Relaxed point defects in GeGa2Te2Si (R3m)

Each is one defect in a periodic cell, named by the atoms that it adds and removes. Nearby atoms may have rearranged, and its site needn't be the most stable one. Unless it was free, the lattice is the bulk crystal's, which may come from another functional.

One Te vacancy (Ga16Ge8Si8Te15, charge -3, atomic moments summing to 0.6 μB), loosely relaxed in r2SCAN+rVV10:
47
Lattice="2.0068 -10.4274 0 -10.0338 -3.4758 0 0 -4.6344 -11.6547" pbc="T T T"
Te -8.06 -16.216 -9.916
Te -4.044 -16.181 -9.93
Te -6.01 -12.704 -9.939
Te -1.999 -12.736 -9.906
Te -8.028 -9.233 -9.906
Te -4.028 -9.219 -9.938
Te -0.008 -9.23 -9.925
Te -2.029 -5.725 -9.871
Ga -8.02 -13.871 -8.644
Ga -4.023 -13.877 -8.611
Ga -6.009 -10.399 -8.601
Ga -2.015 -10.393 -8.628
Ga -8.034 -6.922 -8.607
Ga -4.041 -6.916 -8.601
Ga -0.004 -6.919 -8.602
Ga -0.002 -13.85 -8.529
Si -8.062 -13.876 -6.273
Si -2.019 -10.394 -6.256
Si -4.034 -13.891 -6.213
Si -6.055 -10.43 -6.208
Si -4.011 -6.955 -6.212
Si -0.025 -6.954 -6.236
Si -8.047 -6.939 -6.211
Si -2.02 -3.402 -6.133
Ge -6.058 -15.041 -5.459
Ge -4.015 -11.568 -5.461
Ge -8.057 -11.594 -5.415
Ge -0.014 -11.494 -5.366
Ge -6.032 -8.11 -5.449
Ge -2.013 -8.109 -5.397
Ge -4.026 -4.631 -5.448
Ge -0.016 -4.638 -5.442
Ga -8.507 -12.078 -2.973
Ga -3.998 -11.621 -3.003
Ga -6.034 -8.245 -2.999
Ga -8.045 -4.653 -2.999
Ga 0.001 -4.665 -2.984
Ga -3.962 -4.636 -2.996
Ga 0.136 -10.849 -2.904
Ga -1.439 -8.486 -2.936
Te -6.02 -12.77 -1.774
Te -8.081 -9.478 -1.816
Te -3.938 -9.282 -1.827
Te -6.015 -5.856 -1.795
Te -1.989 -5.921 -1.83
Te -0.014 -2.326 -1.778
Te -3.893 -2.24 -1.838

One interstitial Ga atom (Ga17Ge8Si8Te16, charge +3), loosely relaxed in r2SCAN+rVV10:
49
Lattice="2.0068 -10.4274 0 -10.0338 -3.4758 0 0 -4.6344 -11.6547" pbc="T T T"
Te -8.01 -16.209 -9.92
Te -4.011 -16.185 -9.882
Te -5.972 -12.693 -9.947
Te -2.007 -12.72 -9.929
Te -8.035 -9.253 -9.892
Te -4.044 -9.224 -9.94
Te 0.009 -9.245 -9.93
Te -1.993 -5.812 -9.423
Ga -7.958 -13.858 -8.694
Ga -2.028 -10.374 -8.681
Ga -4.003 -13.861 -8.612
Ga 0.005 -13.698 -8.575
Ga -6.007 -10.419 -8.618
Ga -8.028 -6.942 -8.602
Ga 0.199 -7.063 -8.506
Ga -4.19 -7.039 -8.511
Si -7.981 -13.891 -6.301
Si -2.042 -10.418 -6.292
Si -4.024 -13.905 -6.209
Si -6.019 -10.426 -6.207
Si -8.013 -6.961 -6.201
Si -2.004 -3.496 -6.206
Si -4.037 -6.97 -6.122
Si 0.016 -6.969 -6.117
Ge 0.011 -11.563 -5.713
Ge -6.024 -15.078 -5.481
Ge -4.005 -11.596 -5.486
Ge -2.001 -8.139 -5.459
Ge -4.027 -4.629 -5.467
Ge 0.015 -4.629 -5.458
Ge -8.003 -11.616 -5.447
Ge -6.039 -8.135 -5.396
Ga 0.007 -11.597 -3.351
Ga -7.904 -11.581 -2.995
Ga -4.09 -11.515 -3.037
Ga -6.091 -8.136 -2.957
Ga -2.137 -8.149 -3.004
Ga -4.017 -4.798 -3.015
Ga -0.046 -4.796 -3.016
Ga -7.931 -4.562 -3.041
Te 0.01 -9.371 -1.862
Te -3.948 -2.31 -1.913
Te -0.037 -2.316 -1.894
Te -5.971 -12.76 -1.657
Te -8.068 -9.316 -1.655
Te -4.059 -9.29 -1.662
Te -2.024 -5.871 -1.669
Te -6.044 -5.816 -1.677
Ga -2.004 -1.207 -0.349

One interstitial Ga atom (Ga17Ge8Si8Te16, charge -1), relaxed in r2SCAN+rVV10:
49
Lattice="2.0068 -10.4274 0 -10.0338 -3.4758 0 0 -4.6344 -11.6547" pbc="T T T"
Ga -0.011 -11.583 -11.642
Te -4.051 -16.173 -9.874
Te -6.046 -12.709 -9.935
Te -2.041 -12.721 -9.873
Te -8.039 -9.222 -9.858
Te -4.04 -9.236 -9.926
Te -0.019 -9.236 -9.868
Te -1.986 -5.755 -9.903
Te -8.024 -16.192 -9.838
Ga -8.003 -13.862 -8.589
Ga -4.091 -13.881 -8.572
Ga -0.013 -13.889 -8.589
Ga -6.014 -10.401 -8.62
Ga -2.046 -10.392 -8.615
Ga -4.013 -6.914 -8.65
Ga 0.002 -6.881 -8.567
Ga -7.988 -6.941 -8.546
Si -4.023 -6.945 -6.271
Si -8.021 -13.9 -6.205
Si -4.053 -13.904 -6.19
Si -6.02 -10.416 -6.233
Si -2.036 -10.418 -6.235
Si -8.019 -6.949 -6.19
Si -0.005 -6.947 -6.178
Si -2.011 -3.481 -6.214
Ge -8.012 -11.586 -5.459
Ge -4.027 -11.59 -5.452
Ge -0.013 -11.578 -5.509
Ge -6.002 -8.106 -5.485
Ge -2.025 -8.106 -5.474
Ge -4.034 -4.639 -5.512
Ge -0.003 -4.628 -5.458
Ge -6.027 -15.07 -5.42
Ga 0.003 -11.652 -3.065
Ga -4.049 -4.651 -3.09
Ga -7.987 -11.616 -3.024
Ga -4.011 -11.612 -3.01
Ga -5.95 -8.163 -3.037
Ga -2.025 -8.148 -3.03
Ga -8.023 -4.695 -2.985
Ga 0.03 -4.671 -3.02
Te 0.028 -9.301 -1.765
Te -2.027 -5.813 -1.782
Te -3.998 -2.368 -1.774
Te -5.995 -12.785 -1.729
Te -7.992 -9.316 -1.717
Te -3.968 -9.323 -1.674
Te -5.977 -5.845 -1.749
Te -0.018 -2.36 -1.72

One interstitial Ga atom (Ga17Ge8Si8Te16, charge -3), loosely relaxed in r2SCAN+rVV10:
49
Lattice="2.0068 -10.4274 0 -10.0338 -3.4758 0 0 -4.6344 -11.6547" pbc="T T T"
Te -4.021 -16.168 -9.979
Te -6.024 -12.72 -9.979
Te -4.005 -9.241 -9.98
Te -8.085 -16.183 -9.947
Te -8.059 -9.185 -9.929
Te 0.011 -9.202 -9.887
Te -2.015 -12.633 -9.797
Te -2.004 -5.72 -9.677
Ga -6.049 -10.395 -8.716
Ga -8.042 -6.858 -8.65
Ga -8.001 -13.884 -8.636
Ga -4.031 -13.865 -8.633
Ga -4.09 -6.976 -8.594
Ga 0.003 -13.747 -8.469
Ga -1.996 -10.309 -8.526
Ga 0.03 -6.911 -8.523
Si -5.996 -10.363 -6.367
Si -8.033 -13.842 -6.264
Si -8.038 -6.897 -6.254
Si -4.008 -13.877 -6.248
Si -1.985 -10.354 -6.157
Si -3.992 -7.006 -6.233
Si 0.018 -6.939 -6.165
Si -2.012 -3.378 -6.087
Ge -6.022 -15.009 -5.483
Ge -7.923 -11.529 -5.533
Ge -4.023 -11.534 -5.527
Ge -6.046 -8.095 -5.512
Ge -4.009 -4.686 -5.549
Ge 0.013 -4.604 -5.446
Ge 0.023 -11.465 -5.304
Ge -1.982 -8.075 -5.295
Ga -8.392 -11.822 -3.176
Ga -4.154 -11.485 -3.081
Ga -6.11 -8.306 -3.074
Ga -4.092 -4.817 -3.127
Ga 0.643 -10.682 -2.979
Ga 0.012 -4.572 -2.995
Ga -7.922 -4.542 -3.044
Ga -1.007 -8.044 -2.934
Te -4.069 -2.41 -2.227
Te -3.973 -9.183 -1.935
Te -6.074 -12.689 -1.786
Te -8.113 -9.414 -1.784
Te -6.055 -5.943 -1.825
Te 0.102 -2.227 -1.758
Te -2.002 -5.74 -1.748
Te -0.751 -9.812 -0.923
Ga -2.253 -3.071 -0.234

One interstitial Ga atom (Ga17Ge8Si8Te16, charge +2, atomic moments summing to 0.6 μB), relaxed in r2SCAN+rVV10:
49
Lattice="2.0068 -10.4274 0 -10.0338 -3.4758 0 0 -4.6344 -11.6547" pbc="T T T"
Te -5.989 -12.707 -9.951
Te -4.028 -9.234 -9.958
Te -8.024 -16.212 -9.915
Te -4.013 -16.195 -9.918
Te -1.996 -12.723 -9.935
Te -8.032 -9.25 -9.918
Te 0.013 -9.239 -9.927
Te -1.997 -5.819 -9.212
Ga -7.972 -13.867 -8.673
Ga -2.017 -10.38 -8.673
Ga -4.001 -13.87 -8.638
Ga -6.006 -10.416 -8.642
Ga -8.025 -6.942 -8.617
Ga 0.001 -13.673 -8.533
Ga -4.237 -7.065 -8.507
Ga 0.236 -7.067 -8.483
Si -7.991 -13.893 -6.28
Si -2.032 -10.418 -6.286
Si -4.02 -13.9 -6.243
Si -6.02 -10.42 -6.235
Si -8.009 -6.96 -6.216
Si -2.004 -3.463 -6.175
Si -4.063 -6.983 -6.141
Si 0.048 -6.982 -6.112
Ge 0.007 -11.544 -5.624
Ge -6.013 -15.072 -5.5
Ge -4.014 -11.589 -5.509
Ge -2.006 -8.126 -5.492
Ge -4.027 -4.638 -5.5
Ge 0.018 -4.635 -5.477
Ge -7.972 -11.621 -5.427
Ge -6.049 -8.145 -5.391
Ga 0.002 -11.569 -3.255
Ga -4.091 -11.542 -3.068
Ga -2.098 -8.132 -3.051
Ga -4.028 -4.756 -3.063
Ga -7.959 -4.601 -3.063
Ga -7.917 -11.595 -2.995
Ga -6.083 -8.159 -2.961
Ga -0.026 -4.765 -3.041
Te -3.999 -2.329 -1.917
Te -0.012 -2.337 -1.888
Te 0.003 -9.305 -1.843
Te -5.973 -12.785 -1.681
Te -8.066 -9.319 -1.67
Te -4.031 -9.295 -1.71
Te -6.029 -5.823 -1.724
Te -2.031 -5.845 -1.726
Ga -2.033 -1.204 -0.215

One interstitial Ga atom (Ga17Ge8Si8Te16, charge -4, atomic moments summing to 0.4 μB), loosely relaxed in r2SCAN+rVV10:
49
Lattice="2.0068 -10.4274 0 -10.0338 -3.4758 0 0 -4.6344 -11.6547" pbc="T T T"
Te -4.055 -16.163 -9.995
Te -6.061 -12.711 -9.959
Te -4.012 -9.213 -10
Te -8.108 -16.19 -9.932
Te -8.076 -9.186 -9.909
Te -0.006 -9.196 -9.885
Te -2.042 -12.654 -9.809
Te -2.023 -5.724 -9.779
Ga -6.036 -10.381 -8.694
Ga -8.021 -13.891 -8.612
Ga -4.063 -13.87 -8.635
Ga -8.054 -6.853 -8.642
Ga -4.093 -6.941 -8.621
Ga -0.023 -13.789 -8.487
Ga -2.025 -10.32 -8.542
Ga -0.021 -6.897 -8.536
Si -4.026 -13.883 -6.251
Si -5.991 -10.376 -6.338
Si -3.999 -6.99 -6.25
Si -8.035 -13.847 -6.249
Si -1.984 -10.361 -6.171
Si -8.043 -6.898 -6.25
Si -0.001 -6.943 -6.174
Si -2.028 -3.389 -6.101
Ge -6.026 -15.014 -5.475
Ge -7.93 -11.525 -5.546
Ge -4.012 -11.548 -5.51
Ge -6.043 -8.094 -5.516
Ge -4.027 -4.675 -5.538
Ge 0.002 -4.609 -5.45
Ge 0.017 -11.477 -5.306
Ge -1.996 -8.084 -5.312
Ga -8.373 -11.827 -3.192
Ga -4.082 -11.515 -3.063
Ga -6.081 -8.29 -3.079
Ga -4.085 -4.741 -3.103
Ga 0.624 -10.686 -2.991
Ga -0.953 -8.019 -2.987
Ga -7.92 -4.568 -3.033
Ga 0.027 -4.54 -3
Te -4.007 -2.383 -2.084
Te -3.971 -9.192 -1.932
Te -6.061 -12.686 -1.82
Te -8.098 -9.38 -1.805
Te -6.026 -5.931 -1.809
Te -1.981 -5.741 -1.773
Te 0.077 -2.208 -1.736
Te -0.736 -9.727 -0.941
Ga -2.118 -3.28 -0.152

One interstitial Ge atom (Ga16Ge9Si8Te16, charge -2), loosely relaxed in r2SCAN+rVV10:
49
Lattice="2.0068 -10.4274 0 -10.0338 -3.4758 0 0 -4.6344 -11.6547" pbc="T T T"
Te -6.025 -12.734 -10.054
Te -8.059 -16.222 -9.965
Te -8.048 -9.182 -10.009
Te -2.023 -5.799 -9.976
Te -1.997 -12.748 -9.863
Te -0.019 -9.241 -9.881
Te -3.945 -9.422 -9.825
Te -4.099 -16.119 -9.721
Ga -7.983 -13.884 -8.725
Ga -6.105 -10.451 -8.738
Ga -4.011 -7.019 -8.716
Ga 0.012 -6.885 -8.659
Ga 0.019 -13.935 -8.635
Ga -4.068 -13.781 -8.562
Ga -8.103 -6.927 -8.589
Ga -1.954 -10.478 -8.489
Si -6.09 -10.42 -6.392
Si -4.003 -7.032 -6.361
Si -7.982 -13.896 -6.35
Si 0.012 -6.945 -6.264
Si -1.992 -3.485 -6.255
Si -4.005 -13.86 -6.212
Si -8.045 -6.95 -6.216
Si -1.946 -10.459 -6.134
Ge -4.005 -4.732 -5.654
Ge -4.088 -11.51 -5.587
Ge -6.012 -8.146 -5.571
Ge -6.007 -15.047 -5.487
Ge -8.023 -11.608 -5.539
Ge 0.13 -11.591 -5.48
Ge -1.988 -8.113 -5.5
Ge -0.001 -4.645 -5.457
Ga -3.955 -4.593 -3.251
Ga -4.006 -11.51 -3.186
Ga -7.98 -11.657 -3.095
Ga 0.137 -11.564 -3.057
Ga -6.005 -8.084 -3.126
Ga -1.989 -8.055 -3.056
Ga -7.978 -4.617 -3.034
Ga -0.008 -4.626 -3.021
Ge -1.939 -12.676 -2.818
Te -7.99 -9.296 -1.859
Te -5.91 -5.772 -1.867
Te -5.942 -12.702 -1.798
Te -3.985 -9.256 -1.82
Te 0.018 -9.251 -1.793
Te -2.036 -5.738 -1.777
Te 0.08 -2.318 -1.717
Te -4.718 -2.739 -0.463

One interstitial Ge atom (Ga16Ge9Si8Te16, charge -4), relaxed in r2SCAN+rVV10:
49
Lattice="2.0068 -10.4274 0 -10.0338 -3.4758 0 0 -4.6344 -11.6547" pbc="T T T"
Ge 0.001 -11.582 -11.641
Te -1.981 -5.844 -10.08
Te -8.01 -16.206 -9.895
Te -4.061 -16.157 -9.858
Te -6.061 -12.706 -9.948
Te -1.982 -12.736 -9.937
Te -4.019 -9.265 -9.945
Te -0.014 -9.273 -9.95
Te -8.042 -9.181 -9.782
Ga 0.039 -14.017 -8.688
Ga -3.979 -6.903 -8.72
Ga -8.032 -13.881 -8.6
Ga -4.045 -13.809 -8.568
Ga -6.01 -10.406 -8.614
Ga -2.003 -10.421 -8.615
Ga -0.031 -6.947 -8.54
Ga -8.031 -6.871 -8.449
Si -3.997 -6.941 -6.348
Si -2.002 -3.511 -6.323
Si -8.023 -13.922 -6.209
Si -4.113 -13.904 -6.215
Si -6.019 -10.433 -6.224
Si -2.004 -10.44 -6.221
Si -0.011 -6.887 -6.154
Si -7.993 -6.971 -6.083
Ge -4.055 -4.623 -5.623
Ge 0.008 -11.666 -5.541
Ge -8.034 -11.586 -5.457
Ge -4.012 -11.592 -5.454
Ge -5.925 -8.112 -5.481
Ge -2.016 -8.103 -5.472
Ge -0.017 -4.607 -5.379
Ge -6.041 -15.084 -5.341
Ga -3.981 -4.744 -3.193
Ga 0.034 -11.533 -3.085
Ga -6.016 -8.225 -3.065
Ga -8.051 -11.592 -2.999
Ga -4.015 -11.623 -3.008
Ga -1.978 -8.119 -3.01
Ga -8.061 -4.692 -2.906
Ga -0.066 -4.524 -2.944
Te -3.987 -2.419 -1.864
Te -5.97 -5.864 -1.782
Te -6.022 -12.747 -1.69
Te -8.076 -9.274 -1.674
Te -3.966 -9.313 -1.699
Te -2.033 -5.803 -1.68
Te 0.015 -9.238 -1.607
Te -0.023 -2.273 -1.554

One interstitial Ge atom (Ga16Ge9Si8Te16, charge +1, atomic moments summing to 0.5 μB), relaxed in r2SCAN+rVV10:
49
Lattice="2.0068 -10.4274 0 -10.0338 -3.4758 0 0 -4.6344 -11.6547" pbc="T T T"
Ge -0.007 -11.581 -11.641
Te -4.016 -16.195 -9.905
Te -6.023 -12.72 -9.917
Te -2.034 -12.732 -9.854
Te -0.004 -9.256 -9.853
Te -8.013 -9.24 -9.903
Te -4.02 -9.237 -9.915
Te -1.982 -5.751 -9.899
Te -8.011 -16.202 -9.833
Ga -7.985 -13.865 -8.578
Ga -4.087 -13.925 -8.577
Ga -0.002 -13.886 -8.576
Ga -6.001 -10.409 -8.619
Ga -2.046 -10.402 -8.591
Ga -7.943 -6.97 -8.58
Ga -3.994 -6.92 -8.635
Ga 0.022 -6.848 -8.593
Si -8.019 -13.902 -6.193
Si -4.034 -13.905 -6.191
Si -6.016 -10.426 -6.228
Si -2.026 -10.434 -6.207
Si -8.02 -6.952 -6.201
Si -0.001 -6.971 -6.204
Si -4.014 -6.949 -6.248
Si -2.011 -3.474 -6.19
Ge -8.012 -11.587 -5.465
Ge -0.001 -11.573 -5.466
Ge -6.006 -8.116 -5.485
Ge -2.018 -8.119 -5.481
Ge -4.024 -4.645 -5.486
Ge 0.002 -4.642 -5.488
Ge -6.023 -15.077 -5.433
Ge -4.024 -11.593 -5.449
Ga 0.005 -4.654 -3.054
Ga -4.104 -4.615 -3.058
Ga -0.02 -11.687 -3.029
Ga -7.991 -11.613 -3.033
Ga -4.045 -11.602 -3.012
Ga -5.959 -8.098 -3.047
Ga -2.038 -8.148 -3.049
Ga -8.043 -4.668 -3
Te -8.006 -9.286 -1.762
Te 0.007 -9.287 -1.768
Te -2.033 -5.807 -1.801
Te -6.021 -12.781 -1.714
Te -4.003 -9.294 -1.717
Te -6.018 -5.821 -1.725
Te -0.014 -2.362 -1.73
Te -4.036 -2.343 -1.731

One interstitial Ge atom (Ga16Ge9Si8Te16, charge -1, atomic moments summing to 0.6 μB), loosely relaxed in r2SCAN+rVV10:
49
Lattice="2.0068 -10.4274 0 -10.0338 -3.4758 0 0 -4.6344 -11.6547" pbc="T T T"
Te -8.045 -16.209 -9.961
Te -6.004 -12.721 -10.022
Te -8.041 -9.191 -10.02
Te -1.979 -12.729 -9.894
Te 0.013 -9.232 -9.92
Te -2.003 -5.795 -9.946
Te -3.949 -9.395 -9.759
Te -4.05 -16.131 -9.719
Ga -7.976 -13.877 -8.718
Ga -6.121 -10.437 -8.708
Ga 0.031 -6.899 -8.66
Ga 0.026 -13.92 -8.639
Ga -4.03 -13.758 -8.585
Ga -3.972 -6.995 -8.647
Ga -8.092 -6.943 -8.62
Ga -1.891 -10.468 -8.532
Si -6.087 -10.407 -6.358
Si -7.985 -13.885 -6.342
Si -3.992 -7.006 -6.299
Si 0.018 -6.94 -6.268
Si -1.981 -3.468 -6.257
Si -4 -13.869 -6.226
Si -1.949 -10.449 -6.174
Si -8.04 -6.939 -6.241
Ge -4.073 -11.517 -5.614
Ge -6.02 -8.12 -5.563
Ge -3.988 -4.695 -5.616
Ge -6.007 -15.042 -5.508
Ge -8.027 -11.598 -5.533
Ge 0.12 -11.576 -5.491
Ge -1.974 -8.113 -5.503
Ge 0.008 -4.637 -5.481
Ga -4.06 -11.548 -3.207
Ga -3.998 -4.627 -3.203
Ga -8.017 -11.63 -3.097
Ga 0.106 -11.572 -3.07
Ga -6.023 -8.121 -3.126
Ga -1.984 -8.091 -3.066
Ga -8.003 -4.636 -3.059
Ga -0.007 -4.636 -3.048
Ge -1.982 -12.681 -2.774
Te -5.957 -5.815 -1.866
Te -5.999 -12.725 -1.829
Te -8.009 -9.293 -1.839
Te -3.998 -9.28 -1.847
Te 0.015 -9.273 -1.79
Te -2.033 -5.767 -1.806
Te 0.05 -2.334 -1.75
Te -4.701 -2.724 -0.403

One interstitial Ge atom (Ga16Ge9Si8Te16, charge -3, atomic moments summing to 0.4 μB), relaxed in r2SCAN+rVV10:
49
Lattice="2.0068 -10.4274 0 -10.0338 -3.4758 0 0 -4.6344 -11.6547" pbc="T T T"
Ge 0.001 -11.587 -11.641
Te -1.995 -5.867 -10.03
Te -8.018 -16.22 -9.903
Te -6.065 -12.711 -9.945
Te -1.987 -12.736 -9.909
Te -4.036 -9.271 -9.914
Te -0.013 -9.26 -9.934
Te -4.066 -16.175 -9.847
Te -8.053 -9.195 -9.795
Ga 0.039 -14.02 -8.682
Ga -4.003 -6.919 -8.682
Ga -8.035 -13.894 -8.613
Ga -4.065 -13.837 -8.588
Ga -6.03 -10.411 -8.61
Ga -2.002 -10.411 -8.614
Ga -8.04 -6.897 -8.465
Ga -0.021 -6.941 -8.53
Si -4.01 -6.955 -6.304
Si -2.002 -3.517 -6.317
Si -8.028 -13.919 -6.224
Si -4.08 -13.897 -6.221
Si -6.026 -10.435 -6.22
Si -1.997 -10.427 -6.225
Si -8.001 -6.965 -6.101
Si -0.02 -6.889 -6.146
Ge -4.05 -4.631 -5.603
Ge 0.009 -11.661 -5.546
Ge -8.042 -11.597 -5.459
Ge -4.008 -11.586 -5.459
Ge -5.962 -8.121 -5.463
Ge -2.014 -8.106 -5.452
Ge -6.032 -15.071 -5.383
Ge -0.022 -4.599 -5.379
Ga -3.972 -4.708 -3.178
Ga 0.025 -11.545 -3.096
Ga -8.049 -11.591 -3.008
Ga -4 -11.614 -3.014
Ga -5.982 -8.186 -3.035
Ga -1.986 -8.114 -2.998
Ga -8.037 -4.676 -2.95
Ga -0.049 -4.539 -2.948
Te -5.963 -5.835 -1.792
Te -3.979 -2.398 -1.844
Te -6.015 -12.744 -1.729
Te -8.061 -9.273 -1.695
Te -3.961 -9.313 -1.688
Te -2.026 -5.796 -1.685
Te 0.023 -9.251 -1.639
Te -0.007 -2.262 -1.612

One interstitial Si atom (Ga16Ge8Si9Te16, charge +2), relaxed in r2SCAN+rVV10:
49
Lattice="2.0068 -10.4274 0 -10.0338 -3.4758 0 0 -4.6344 -11.6547" pbc="T T T"
Si -0.022 -11.584 -11.634
Te -8.022 -16.182 -9.87
Te -4.003 -16.202 -9.924
Te -6.009 -12.71 -9.913
Te -2 -12.71 -9.882
Te -8.012 -9.252 -9.932
Te 0.002 -9.264 -9.91
Te -4.018 -9.231 -9.913
Te -2.003 -5.75 -9.882
Ga -7.994 -13.852 -8.59
Ga -4.1 -13.948 -8.589
Ga 0.008 -13.872 -8.571
Ga -5.998 -10.402 -8.612
Ga -2.03 -10.381 -8.599
Ga -7.939 -6.986 -8.612
Ga -4.003 -6.933 -8.605
Ga 0.02 -6.837 -8.608
Si -8.021 -13.899 -6.201
Si -4.012 -13.897 -6.2
Si -6.017 -10.432 -6.218
Si -2.019 -10.433 -6.21
Si -4.019 -6.957 -6.211
Si 0.001 -6.985 -6.217
Si -8.032 -6.948 -6.216
Si -2.009 -3.466 -6.177
Ge -6.017 -15.071 -5.46
Ge -8.014 -11.591 -5.464
Ge -4.016 -11.59 -5.453
Ge 0.001 -11.563 -5.457
Ge -6.024 -8.128 -5.466
Ge -2.013 -8.125 -5.478
Ge 0 -4.651 -5.509
Ge -4.007 -4.65 -5.463
Ga -0.005 -4.657 -3.071
Ga -0.021 -11.695 -3.017
Ga -8.002 -11.623 -3.029
Ga -4.048 -11.615 -3.014
Ga -2.032 -8.16 -3.044
Ga -5.948 -8.082 -3.028
Ga -8.04 -4.658 -3.019
Ga -4.112 -4.598 -3.019
Te -2.011 -5.826 -1.773
Te -6.026 -12.787 -1.713
Te -8.045 -9.297 -1.744
Te -4.012 -9.304 -1.721
Te 0.002 -9.275 -1.724
Te -6.032 -5.818 -1.706
Te -0.004 -2.364 -1.745
Te -4.034 -2.332 -1.7

One interstitial Si atom (Ga16Ge8Si9Te16, charge +4), relaxed in r2SCAN+rVV10:
49
Lattice="2.0068 -10.4274 0 -10.0338 -3.4758 0 0 -4.6344 -11.6547" pbc="T T T"
Te -8.009 -16.212 -9.93
Te -4.002 -16.187 -9.877
Te -5.958 -12.695 -9.946
Te -2.003 -12.723 -9.918
Te -8.017 -9.256 -9.878
Te 0.022 -9.254 -9.915
Te -4.048 -9.217 -9.919
Te -1.978 -5.82 -9.437
Ga -7.939 -13.869 -8.704
Ga -2.027 -10.372 -8.685
Ga -4 -13.866 -8.611
Ga 0.014 -13.713 -8.584
Ga -6 -10.427 -8.608
Ga -8.029 -6.937 -8.611
Ga 0.206 -7.061 -8.507
Ga -4.182 -7.023 -8.501
Si -7.972 -13.893 -6.305
Si -2.038 -10.42 -6.29
Si -4.029 -13.907 -6.197
Si -6.019 -10.426 -6.185
Si -8.016 -6.956 -6.206
Si -2.003 -3.504 -6.208
Si -4.034 -6.967 -6.102
Si 0.012 -6.961 -6.103
Ge 0.018 -11.567 -5.738
Ge -6.029 -15.081 -5.478
Ge -8.009 -11.621 -5.457
Ge -3.999 -11.597 -5.492
Ge -1.996 -8.142 -5.466
Ge -4.028 -4.623 -5.475
Ge 0.015 -4.62 -5.462
Ge -6.046 -8.128 -5.403
Ga 0.024 -11.607 -3.374
Ga -7.887 -11.561 -2.993
Ga -4.093 -11.504 -3.03
Ga -6.099 -8.127 -2.959
Ga -2.151 -8.148 -2.997
Ga -4.03 -4.825 -3.014
Ga -0.064 -4.804 -3.013
Ga -7.933 -4.559 -3.029
Te 0.009 -9.378 -1.884
Te -3.942 -2.314 -1.939
Te -0.064 -2.311 -1.854
Te -5.968 -12.756 -1.655
Te -8.078 -9.307 -1.652
Te -4.077 -9.28 -1.658
Te -2.034 -5.875 -1.657
Te -6.053 -5.814 -1.661
Si -2.044 -1.191 -0.409

One interstitial Si atom (Ga16Ge8Si9Te16, charge -2), loosely relaxed in r2SCAN+rVV10:
49
Lattice="2.0068 -10.4274 0 -10.0338 -3.4758 0 0 -4.6344 -11.6547" pbc="T T T"
Te -8.061 -16.223 -9.968
Te -6.035 -12.731 -10.049
Te -8.048 -9.185 -10.011
Te -2.021 -5.806 -9.973
Te -1.993 -12.751 -9.871
Te -0.016 -9.24 -9.895
Te -3.952 -9.438 -9.789
Te -4.101 -16.122 -9.712
Ga -7.99 -13.888 -8.72
Ga -6.122 -10.458 -8.719
Ga -4.01 -7.022 -8.706
Ga 0.015 -6.89 -8.66
Ga 0.021 -13.939 -8.64
Ga -4.069 -13.778 -8.571
Ga -8.109 -6.93 -8.591
Ga -1.932 -10.483 -8.497
Si -6.095 -10.426 -6.376
Si -4.008 -7.028 -6.353
Si -7.991 -13.901 -6.342
Si 0.01 -6.947 -6.264
Si -1.994 -3.484 -6.263
Si -4.005 -13.857 -6.225
Si -8.049 -6.951 -6.219
Si -1.944 -10.457 -6.145
Ge -4.008 -4.725 -5.658
Ge -4.082 -11.509 -5.596
Ge -6.018 -8.146 -5.57
Ge -6.006 -15.045 -5.496
Ge -8.03 -11.612 -5.531
Ge 0.119 -11.597 -5.473
Ge -1.991 -8.113 -5.503
Ge -0.006 -4.646 -5.462
Ga -3.955 -4.538 -3.263
Ga -3.948 -11.527 -3.202
Ga -7.974 -11.646 -3.09
Ga 0.087 -11.587 -3.053
Ga -5.994 -8.083 -3.128
Ga -1.987 -8.048 -3.059
Ga -7.981 -4.612 -3.045
Ga -0.007 -4.623 -3.026
Si -1.947 -12.683 -2.713
Te -7.986 -9.284 -1.861
Te -5.909 -5.763 -1.888
Te -5.925 -12.694 -1.82
Te -3.978 -9.267 -1.832
Te 0.023 -9.256 -1.808
Te -2.043 -5.725 -1.793
Te 0.073 -2.311 -1.735
Te -4.69 -2.744 -0.444

One interstitial Si atom (Ga16Ge8Si9Te16, charge -4), relaxed in r2SCAN+rVV10:
49
Lattice="2.0068 -10.4274 0 -10.0338 -3.4758 0 0 -4.6344 -11.6547" pbc="T T T"
Si -0.002 -11.581 -11.646
Te -1.986 -5.859 -10.066
Te -1.956 -12.724 -9.98
Te -0.009 -9.304 -9.988
Te -8.024 -16.202 -9.947
Te -6.048 -12.704 -9.937
Te -4.031 -9.268 -9.935
Te -4.063 -16.166 -9.846
Te -8.048 -9.187 -9.779
Ga 0.047 -14.013 -8.704
Ga -3.984 -6.911 -8.706
Ga -8.028 -13.894 -8.614
Ga -4.012 -13.81 -8.58
Ga -6.02 -10.406 -8.601
Ga -2.001 -10.423 -8.629
Ga -0.028 -6.976 -8.545
Ga -8.064 -6.866 -8.45
Si -3.993 -6.939 -6.335
Si -2 -3.505 -6.334
Si -8.026 -13.923 -6.217
Si -4.11 -13.902 -6.226
Si -6.022 -10.431 -6.213
Si -2 -10.44 -6.232
Si -0.013 -6.888 -6.154
Si -7.997 -6.976 -6.081
Ge -4.052 -4.617 -5.623
Ge 0.007 -11.664 -5.539
Ge -4.01 -11.592 -5.46
Ge -5.924 -8.11 -5.471
Ge -2.012 -8.104 -5.461
Ge -6.04 -15.083 -5.353
Ge -8.039 -11.587 -5.449
Ge -0.023 -4.61 -5.372
Ga -3.953 -4.753 -3.189
Ga 0.034 -11.504 -3.078
Ga -6.045 -8.226 -3.056
Ga -8.062 -11.583 -2.988
Ga -4.005 -11.622 -3.015
Ga -1.977 -8.111 -2.994
Ga -8.052 -4.685 -2.92
Ga -0.072 -4.533 -2.933
Te -3.98 -2.415 -1.867
Te -5.969 -5.857 -1.791
Te -6.018 -12.742 -1.707
Te -3.975 -9.311 -1.71
Te -8.104 -9.28 -1.627
Te 0.014 -9.209 -1.563
Te -2.022 -5.809 -1.633
Te -0.015 -2.263 -1.571
